Relaxed structures: I41/amd YPO4(100) on F-43m BeS(111)B

2 cells of YPO4(100) on 8 of BeS(111)B, with [010] along [10-1]; the film is strained by +0.3% and −1.1% in the plane and +0.5% along its normal. The learned potential PET-MAD placed the film on the substrate, for up to three pairs of terminations. DFT then relaxed up to 6 Å on each side of the interface, with the rest of the substrate held and the rest of the film rigid, and the same atoms of each slab alone.

The interface (64 Be, 96 O, 24 P, 64 S and 24 Y atoms), relaxed in r2SCAN+rVV10:
272
Lattice="6.8798 0 0 0 11.9161 0 0 0 56" pbc="T T F"
Be 1.72 1.104 7.204
Be 0.097 3.919 7.203
Be 3.347 3.92 7.204
Be 5.16 7.062 7.204
Be 3.537 9.877 7.203
Be 6.787 9.878 7.204
S 3.503 1.951 7.288
S 6.819 1.952 7.289
S 1.722 5.04 7.289
S 5.163 4.966 7.309
S 0.063 7.909 7.288
S 3.379 7.91 7.289
S 1.723 10.924 7.309
S 5.162 10.998 7.289
Be 3.446 1.982 9.39
Be 6.879 1.982 9.391
Be 1.723 4.965 9.39
Be 0.006 7.94 9.39
Be 3.439 7.94 9.391
Be 5.163 10.923 9.39
Be 5.162 4.963 9.48
Be 1.722 10.921 9.48
S 3.446 0 10.124
S 6.879 0.001 10.124
S 1.723 2.977 10.13
S 5.162 2.973 10.125
S 0.006 5.958 10.124
S 3.439 5.959 10.124
S 1.722 8.931 10.125
S 5.163 8.935 10.13
Be 0 0 12.223
Be 3.44 0 12.223
Be 1.72 2.979 12.223
Be 5.16 2.979 12.223
Be 0 5.958 12.223
Be 3.44 5.958 12.223
Be 1.72 8.937 12.223
Be 5.16 8.937 12.223
S 1.72 0.993 12.926
S 5.16 0.993 12.926
S 0 3.972 12.926
S 3.44 3.972 12.926
S 1.72 6.951 12.926
S 5.16 6.951 12.926
S 0 9.93 12.926
S 3.44 9.93 12.926
Be 1.72 0.993 15.032
Be 5.16 0.993 15.032
Be 0 3.972 15.032
Be 3.44 3.972 15.032
Be 1.72 6.951 15.032
Be 5.16 6.951 15.032
Be 0 9.93 15.032
Be 3.44 9.93 15.032
S 0 1.986 15.734
S 3.44 1.986 15.734
S 1.72 4.965 15.734
S 5.16 4.965 15.734
S 0 7.944 15.734
S 3.44 7.944 15.734
S 1.72 10.923 15.734
S 5.16 10.923 15.734
Be 0 1.986 17.841
Be 3.44 1.986 17.841
Be 1.72 4.965 17.841
Be 5.16 4.965 17.841
Be 0 7.944 17.841
Be 3.44 7.944 17.841
Be 1.72 10.923 17.841
Be 5.16 10.923 17.841
S 0 0 18.543
S 3.44 0 18.543
S 1.72 2.979 18.543
S 5.16 2.979 18.543
S 0 5.958 18.543
S 3.44 5.958 18.543
S 1.72 8.937 18.543
S 5.16 8.937 18.543
Be 0 0 20.649
Be 3.44 0 20.649
Be 1.72 2.979 20.649
Be 5.16 2.979 20.649
Be 0 5.958 20.649
Be 3.44 5.958 20.649
Be 1.72 8.937 20.649
Be 5.16 8.937 20.649
S 1.72 0.993 21.351
S 5.16 0.993 21.351
S 0 3.972 21.351
S 3.44 3.972 21.351
S 1.72 6.951 21.351
S 5.16 6.951 21.351
S 0 9.93 21.351
S 3.44 9.93 21.351
Be 1.731 0.994 23.441
Be 5.149 0.983 23.422
Be 5.146 6.93 23.449
Be 1.734 6.956 23.432
Be 3.457 3.982 23.48
Be 6.865 3.993 23.475
Be 3.44 9.931 23.485
Be 6.877 9.942 23.469
S 3.457 1.969 24.125
S 6.861 1.962 24.108
S 6.878 7.921 24.07
S 1.722 5.003 24.171
S 5.16 4.981 24.232
S 3.44 7.926 24.189
S 1.718 10.956 24.183
S 5.158 10.953 24.187
Be 0.003 7.86 26.117
Be 3.551 1.935 26.227
Be 6.765 2.05 26.165
Be 1.713 5.08 26.284
Be 3.435 7.843 26.324
Be 1.781 10.961 26.295
Be 5.09 10.953 26.305
Be 5.175 4.939 26.408
S 1.716 2.937 26.629
S 1.679 8.934 26.829
S 5.196 8.924 26.828
S 5.165 2.941 27.006
S 3.432 0.019 27.161
S 3.434 5.94 27.214
S 0.012 6.011 27.162
S 0 11.831 27.261
Be 6.876 9.698 27.742
Be 1.701 3.329 28.493
O 3.053 3.539 29.243
O 6.861 9.246 29.25
O 3.425 9.555 29.2
O 0.35 3.238 29.257
O 4.593 1.702 30.229
O 5.677 5.051 30.244
Y 3.41 11.486 30.244
Y 3.444 5.619 30.289
Y 6.863 7.144 30.266
O 2.226 7.594 30.323
O 4.631 7.597 30.328
P 3.424 8.582 30.343
Y 6.815 1.165 30.356
P 3.36 2.583 30.43
O 2.19 1.588 30.49
P 0.034 4.178 30.45
P 6.849 10.145 30.491
O 1.164 11.1 30.487
O 5.642 11.094 30.477
O 1.195 5.174 30.56
O 6.764 3.182 31.6
O 3.495 3.566 31.589
O 6.845 9.112 31.612
O 3.419 9.485 31.6
O 3.451 0.188 32.577
O 6.822 0.636 32.597
O 3.43 6.143 32.582
O 6.791 6.576 32.578
P 3.417 1.134 33.789
O 2.203 2.089 33.777
O 4.615 2.102 33.821
Y 6.843 2.636 33.836
Y 3.404 4.127 33.818
O 1.163 4.673 33.775
O 5.632 4.658 33.817
P 6.829 5.624 33.787
P 3.409 7.097 33.792
O 2.193 8.04 33.794
O 4.61 8.057 33.819
Y 6.842 8.585 33.828
Y 3.404 10.081 33.792
O 1.171 10.634 33.782
O 5.64 10.618 33.799
P 6.839 11.58 33.795
O 3.407 0.193 35.011
O 6.837 0.606 35.01
O 3.407 6.151 35.011
O 6.837 6.564 35.01
O 6.848 3.171 36.046
O 3.395 3.584 36.046
O 6.848 9.129 36.046
O 3.395 9.542 36.046
Y 6.842 1.143 37.253
O 2.199 1.68 37.254
O 4.611 1.686 37.253
P 3.403 2.635 37.253
P 6.841 4.122 37.253
O 1.166 5.076 37.253
O 5.633 5.071 37.252
Y 3.401 5.613 37.253
Y 6.842 7.101 37.253
O 2.199 7.638 37.254
O 4.611 7.644 37.253
P 3.403 8.592 37.253
P 6.841 10.08 37.253
O 1.166 11.034 37.253
O 5.633 11.03 37.252
Y 3.401 11.571 37.253
O 6.847 3.172 38.46
O 3.397 3.585 38.46
O 6.847 9.13 38.46
O 3.397 9.543 38.46
O 3.408 0.192 39.496
O 6.835 0.605 39.495
O 3.408 6.15 39.496
O 6.835 6.563 39.495
P 3.402 1.143 40.702
O 2.194 2.092 40.702
O 4.606 2.097 40.702
Y 6.841 2.634 40.702
Y 3.402 4.122 40.703
O 1.171 4.665 40.702
O 5.639 4.659 40.703
P 6.843 5.614 40.703
P 3.402 7.101 40.702
O 2.194 8.05 40.702
O 4.606 8.055 40.702
Y 6.841 8.592 40.702
Y 3.402 10.08 40.703
O 1.171 10.623 40.702
O 5.639 10.617 40.703
P 6.843 11.572 40.703
O 3.407 0.193 41.91
O 6.837 0.606 41.909
O 3.407 6.151 41.91
O 6.837 6.564 41.909
O 6.848 3.171 42.945
O 3.395 3.584 42.945
O 6.848 9.129 42.945
O 3.395 9.542 42.945
Y 6.84 1.126 44.159
O 2.194 1.692 44.156
O 4.61 1.694 44.152
P 3.401 2.642 44.156
P 6.843 4.114 44.156
O 1.17 5.065 44.154
O 5.633 5.061 44.151
Y 3.402 5.629 44.16
Y 6.84 7.084 44.159
O 2.194 7.65 44.156
O 4.61 7.652 44.152
P 3.401 8.6 44.156
P 6.843 10.072 44.156
O 1.17 11.023 44.154
O 5.633 11.019 44.151
Y 3.402 11.587 44.16
O 6.84 3.155 45.361
O 3.402 3.602 45.36
O 6.84 9.113 45.361
O 3.402 9.56 45.36
O 3.405 0.274 46.384
O 6.84 0.52 46.383
O 3.405 6.232 46.384
O 6.84 6.478 46.383
Y 6.842 2.545 47.551
Y 3.403 4.207 47.553
Y 6.842 8.503 47.551
Y 3.403 10.165 47.553
P 3.403 1.158 47.675
O 2.213 2.156 47.686
O 4.592 2.156 47.688
O 1.153 4.599 47.685
O 5.654 4.597 47.689
P 6.843 5.596 47.675
P 3.403 7.116 47.675
O 2.213 8.114 47.686
O 4.592 8.115 47.688
O 1.153 10.557 47.685
O 5.654 10.555 47.689
P 6.843 11.554 47.675
O 3.402 0.155 48.8
O 6.844 0.642 48.8
O 3.402 6.113 48.8
O 6.844 6.6 48.8

The strained slab of I41/amd YPO4(100) alone (96 O, 24 P and 24 Y atoms), relaxed in r2SCAN+rVV10:
144
Lattice="6.8798 0 0 0 11.9161 0 0 0 33.6" pbc="T T F"
O 6.84 3.136 6.979
O 3.401 3.628 6.979
O 6.84 9.094 6.979
O 3.401 9.586 6.979
O 2.211 1.622 8.087
O 4.59 1.623 8.088
P 3.4 2.623 8.104
P 6.841 4.142 8.104
O 1.15 5.142 8.087
O 5.651 5.142 8.088
O 2.211 7.58 8.087
O 4.59 7.581 8.088
P 3.4 8.581 8.104
P 6.841 10.1 8.104
O 1.15 11.1 8.087
O 5.651 11.1 8.088
Y 6.84 1.233 8.222
Y 3.4 5.532 8.222
Y 6.84 7.191 8.222
Y 3.401 11.49 8.223
O 6.842 3.261 9.396
O 3.399 3.504 9.396
O 6.842 9.219 9.396
O 3.399 9.462 9.396
O 3.4 0.178 10.416
O 6.839 0.629 10.416
O 3.4 6.136 10.416
O 6.839 6.587 10.416
P 3.401 1.14 11.623
O 2.191 2.09 11.623
O 4.609 2.093 11.621
Y 6.84 2.654 11.622
Y 3.399 4.111 11.622
O 1.169 4.676 11.624
O 5.63 4.673 11.621
P 6.838 5.625 11.623
P 3.401 7.098 11.623
O 2.191 8.048 11.623
O 4.609 8.051 11.621
Y 6.84 8.612 11.622
Y 3.399 10.069 11.622
O 1.169 10.634 11.624
O 5.63 10.631 11.621
P 6.838 11.583 11.623
O 3.405 0.198 12.833
O 6.835 0.61 12.833
O 3.405 6.156 12.833
O 6.835 6.568 12.833
O 6.845 3.175 13.869
O 3.393 3.589 13.869
O 6.845 9.133 13.869
O 3.393 9.547 13.869
Y 6.84 1.147 15.076
O 2.196 1.684 15.076
O 4.609 1.69 15.076
P 3.4 2.639 15.076
P 6.839 4.126 15.075
O 1.163 5.08 15.075
O 5.631 5.076 15.075
Y 3.399 5.617 15.076
Y 6.84 7.105 15.076
O 2.196 7.642 15.076
O 4.609 7.648 15.076
P 3.4 8.597 15.076
P 6.839 10.085 15.075
O 1.163 11.038 15.075
O 5.631 11.034 15.075
Y 3.399 11.575 15.076
O 6.845 3.177 16.283
O 3.395 3.589 16.282
O 6.845 9.135 16.283
O 3.395 9.547 16.282
O 3.406 0.196 17.319
O 6.833 0.61 17.318
O 3.406 6.154 17.319
O 6.833 6.568 17.318
P 3.399 1.147 18.525
O 2.191 2.097 18.525
O 4.603 2.101 18.525
Y 6.839 2.638 18.525
Y 3.4 4.126 18.525
O 1.169 4.669 18.525
O 5.636 4.663 18.526
P 6.84 5.618 18.525
P 3.399 7.105 18.525
O 2.191 8.055 18.525
O 4.603 8.059 18.525
Y 6.839 8.596 18.525
Y 3.4 10.084 18.525
O 1.169 10.627 18.525
O 5.636 10.621 18.526
P 6.84 11.576 18.525
O 3.405 0.198 19.732
O 6.835 0.61 19.732
O 3.405 6.156 19.732
O 6.835 6.568 19.732
O 6.845 3.175 20.768
O 3.393 3.589 20.768
O 6.845 9.133 20.768
O 3.393 9.547 20.768
Y 6.838 1.131 21.982
O 2.191 1.696 21.979
O 4.607 1.699 21.974
P 3.398 2.647 21.979
P 6.84 4.118 21.979
O 1.167 5.069 21.977
O 5.631 5.066 21.974
Y 3.399 5.634 21.983
Y 6.838 7.089 21.982
O 2.191 7.654 21.979
O 4.607 7.657 21.974
P 3.398 8.605 21.979
P 6.84 10.076 21.979
O 1.167 11.027 21.977
O 5.631 11.024 21.974
Y 3.399 11.592 21.983
O 6.838 3.159 23.184
O 3.4 3.607 23.183
O 6.838 9.117 23.184
O 3.4 9.565 23.183
O 3.402 0.279 24.207
O 6.837 0.524 24.206
O 3.402 6.237 24.207
O 6.837 6.482 24.206
Y 6.84 2.549 25.374
Y 3.4 4.211 25.376
Y 6.84 8.507 25.374
Y 3.4 10.169 25.376
P 3.4 1.163 25.498
O 2.211 2.16 25.508
O 4.59 2.161 25.511
O 1.15 4.603 25.508
O 5.651 4.601 25.512
P 6.84 5.6 25.498
P 3.4 7.121 25.498
O 2.211 8.118 25.508
O 4.59 8.119 25.511
O 1.15 10.561 25.508
O 5.651 10.559 25.512
P 6.84 11.558 25.498
O 3.4 0.159 26.623
O 6.841 0.647 26.623
O 3.4 6.117 26.623
O 6.841 6.605 26.623

The interface (64 Be, 96 O, 24 P, 64 S and 24 Y atoms), relaxed in r2SCAN+rVV10:
272
Lattice="6.8798 0 0 0 11.9161 0 0 0 57.6" pbc="T T F"
S 3.459 2.033 6.698
S 0.019 7.991 6.698
Be 3.447 1.997 8.572
Be 0.007 7.955 8.572
Be 0.004 2.036 9.299
Be 1.678 4.935 9.298
Be 5.21 4.938 9.3
Be 3.444 7.994 9.299
Be 1.77 10.896 9.3
Be 5.118 10.893 9.298
S 3.444 5.955 9.513
S 0.004 11.913 9.513
S 3.445 0.038 9.57
S 1.755 2.959 9.583
S 5.135 2.96 9.581
S 0.005 5.996 9.57
S 1.695 8.918 9.581
S 5.195 8.917 9.583
Be 1.723 2.978 11.732
Be 5.165 2.978 11.732
Be 0.004 5.957 11.727
Be 1.726 8.936 11.732
Be 5.163 8.935 11.732
Be 3.444 11.915 11.727
Be 3.443 5.956 11.751
Be 0.003 11.914 11.751
S 1.722 0.99 12.39
S 5.165 0.99 12.389
S 0.005 3.972 12.401
S 3.444 3.972 12.391
S 1.725 6.949 12.389
S 5.162 6.948 12.39
S 0.005 9.93 12.391
S 3.445 9.93 12.401
Be 1.72 0.993 14.516
Be 5.16 0.993 14.516
Be 0 3.972 14.516
Be 3.44 3.972 14.516
Be 1.72 6.951 14.516
Be 5.16 6.951 14.516
Be 0 9.93 14.516
Be 3.44 9.93 14.516
S 0 1.986 15.218
S 3.44 1.986 15.218
S 1.72 4.965 15.218
S 5.16 4.965 15.218
S 0 7.944 15.218
S 3.44 7.944 15.218
S 1.72 10.923 15.218
S 5.16 10.923 15.218
Be 0 1.986 17.324
Be 3.44 1.986 17.324
Be 1.72 4.965 17.324
Be 5.16 4.965 17.324
Be 0 7.944 17.324
Be 3.44 7.944 17.324
Be 1.72 10.923 17.324
Be 5.16 10.923 17.324
S 0 0 18.026
S 3.44 0 18.026
S 1.72 2.979 18.026
S 5.16 2.979 18.026
S 0 5.958 18.026
S 3.44 5.958 18.026
S 1.72 8.937 18.026
S 5.16 8.937 18.026
Be 0 0 20.133
Be 3.44 0 20.133
Be 1.72 2.979 20.133
Be 5.16 2.979 20.133
Be 0 5.958 20.133
Be 3.44 5.958 20.133
Be 1.72 8.937 20.133
Be 5.16 8.937 20.133
S 1.72 0.993 20.835
S 5.16 0.993 20.835
S 0 3.972 20.835
S 3.44 3.972 20.835
S 1.72 6.951 20.835
S 5.16 6.951 20.835
S 0 9.93 20.835
S 3.44 9.93 20.835
Be 1.72 0.993 22.942
Be 5.16 0.993 22.942
Be 0 3.972 22.942
Be 3.44 3.972 22.942
Be 1.72 6.951 22.942
Be 5.16 6.951 22.942
Be 0 9.93 22.942
Be 3.44 9.93 22.942
S 0 1.986 23.644
S 3.44 1.986 23.644
S 1.72 4.965 23.644
S 5.16 4.965 23.644
S 0 7.944 23.644
S 3.44 7.944 23.644
S 1.72 10.923 23.644
S 5.16 10.923 23.644
Be 3.514 2.03 25.747
Be 6.812 2.004 25.737
Be 3.506 7.962 25.737
Be 6.804 7.988 25.747
Be 5.148 4.89 25.765
Be 1.749 4.983 25.767
Be 5.17 10.848 25.765
Be 1.69 10.941 25.767
S 6.85 0.02 26.438
S 1.695 2.972 26.424
S 3.468 5.978 26.438
S 1.743 8.931 26.425
S 5.183 2.974 26.5
S 6.872 5.951 26.464
S 5.135 8.932 26.499
S 3.446 11.909 26.464
Be 3.411 0.399 28.445
Be 2.057 2.747 28.401
Be 0.026 6.357 28.445
Be 1.379 8.705 28.401
Be 6.864 0.008 28.512
Be 3.452 5.966 28.512
S 3.337 4.022 29.198
S 0.099 9.979 29.198
S 1.683 0.949 29.343
S 1.754 6.908 29.343
S 5.091 0.819 29.526
S 5.225 6.776 29.526
Be 4.759 2.841 29.853
Be 5.557 8.799 29.853
O 5.33 3.175 31.258
O 1.467 3.567 31.344
O 4.984 9.133 31.258
O 1.967 9.525 31.344
O 2.908 1.663 32.376
O 3.957 5.037 32.389
Y 1.708 5.526 32.429
O 0.526 7.62 32.376
O 6.356 10.995 32.389
Y 1.726 11.484 32.429
Y 5.161 1.131 32.476
P 1.66 2.589 32.472
P 5.184 4.128 32.472
O 6.351 5.114 32.529
Y 5.152 7.09 32.475
P 1.773 8.547 32.472
P 5.13 10.086 32.472
O 3.962 11.072 32.529
O 0.505 1.555 32.559
O 2.929 7.514 32.559
O 5.147 3.15 33.651
O 1.747 3.505 33.724
O 5.168 9.108 33.651
O 1.685 9.463 33.724
O 1.744 0.128 34.696
O 5.167 0.566 34.702
O 1.691 6.086 34.696
O 5.146 6.524 34.702
P 1.727 1.082 35.904
O 0.514 2.031 35.907
O 2.933 2.037 35.922
Y 5.16 2.582 35.92
Y 1.716 4.064 35.911
O 3.949 4.606 35.903
O 6.358 4.608 35.903
P 5.152 5.563 35.907
P 1.709 7.04 35.904
O 0.501 7.992 35.924
O 2.92 7.992 35.905
Y 5.154 8.54 35.92
Y 1.716 10.022 35.911
O 3.955 10.563 35.9
O 6.364 10.567 35.905
P 5.159 11.521 35.907
O 1.722 0.137 37.12
O 5.152 0.549 37.119
O 1.722 6.095 37.12
O 5.152 6.507 37.119
O 5.163 3.114 38.155
O 1.71 3.528 38.155
O 5.163 9.072 38.155
O 1.71 9.486 38.155
Y 5.157 1.086 39.362
O 0.514 1.623 39.363
O 2.926 1.629 39.362
P 1.717 2.578 39.362
P 5.156 4.065 39.362
O 3.948 5.015 39.362
O 6.36 5.019 39.362
Y 1.716 5.556 39.362
Y 5.157 7.044 39.362
O 0.514 7.581 39.363
O 2.926 7.587 39.362
P 1.717 8.536 39.362
P 5.156 10.023 39.362
O 3.948 10.973 39.362
O 6.36 10.977 39.362
Y 1.716 11.514 39.362
O 5.162 3.116 40.569
O 1.712 3.528 40.569
O 5.162 9.074 40.569
O 1.712 9.486 40.569
O 1.723 0.135 41.605
O 5.15 0.548 41.605
O 1.723 6.093 41.605
O 5.15 6.507 41.605
P 1.716 1.086 42.811
O 0.508 2.036 42.811
O 2.92 2.04 42.811
Y 5.156 2.577 42.812
Y 1.717 4.065 42.812
O 3.953 4.602 42.812
O 6.366 4.608 42.812
P 5.157 5.557 42.812
P 1.716 7.044 42.811
O 0.508 7.994 42.811
O 2.92 7.998 42.811
Y 5.156 8.535 42.812
Y 1.717 10.023 42.812
O 3.953 10.56 42.812
O 6.366 10.566 42.812
P 5.157 11.515 42.812
O 1.722 0.137 44.019
O 5.152 0.549 44.018
O 1.722 6.095 44.019
O 5.152 6.507 44.018
O 5.163 3.114 45.054
O 1.71 3.528 45.054
O 5.163 9.072 45.054
O 1.71 9.486 45.054
Y 5.155 1.07 46.269
O 0.508 1.635 46.265
O 2.924 1.638 46.261
P 1.716 2.586 46.265
P 5.157 4.057 46.265
O 3.948 5.005 46.26
O 6.364 5.008 46.263
Y 1.716 5.573 46.27
Y 5.155 7.028 46.269
O 0.508 7.593 46.265
O 2.924 7.596 46.261
P 1.716 8.544 46.265
P 5.157 10.015 46.265
O 3.948 10.963 46.26
O 6.364 10.966 46.263
Y 1.716 11.531 46.27
O 5.155 3.098 47.47
O 1.717 3.546 47.469
O 5.155 9.056 47.47
O 1.717 9.504 47.469
O 1.72 0.218 48.493
O 5.154 0.463 48.493
O 1.72 6.176 48.493
O 5.154 6.421 48.493
Y 5.157 2.488 49.66
Y 1.717 4.15 49.662
Y 5.157 8.446 49.66
Y 1.717 10.108 49.662
P 1.718 1.102 49.784
O 0.528 2.099 49.795
O 2.907 2.1 49.797
O 3.968 4.54 49.798
O 6.347 4.542 49.795
P 5.157 5.539 49.785
P 1.718 7.06 49.784
O 0.528 8.057 49.795
O 2.907 8.058 49.797
O 3.968 10.498 49.798
O 6.347 10.5 49.795
P 5.157 11.497 49.785
O 1.717 0.098 50.909
O 5.158 0.586 50.91
O 1.717 6.056 50.909
O 5.158 6.544 50.91
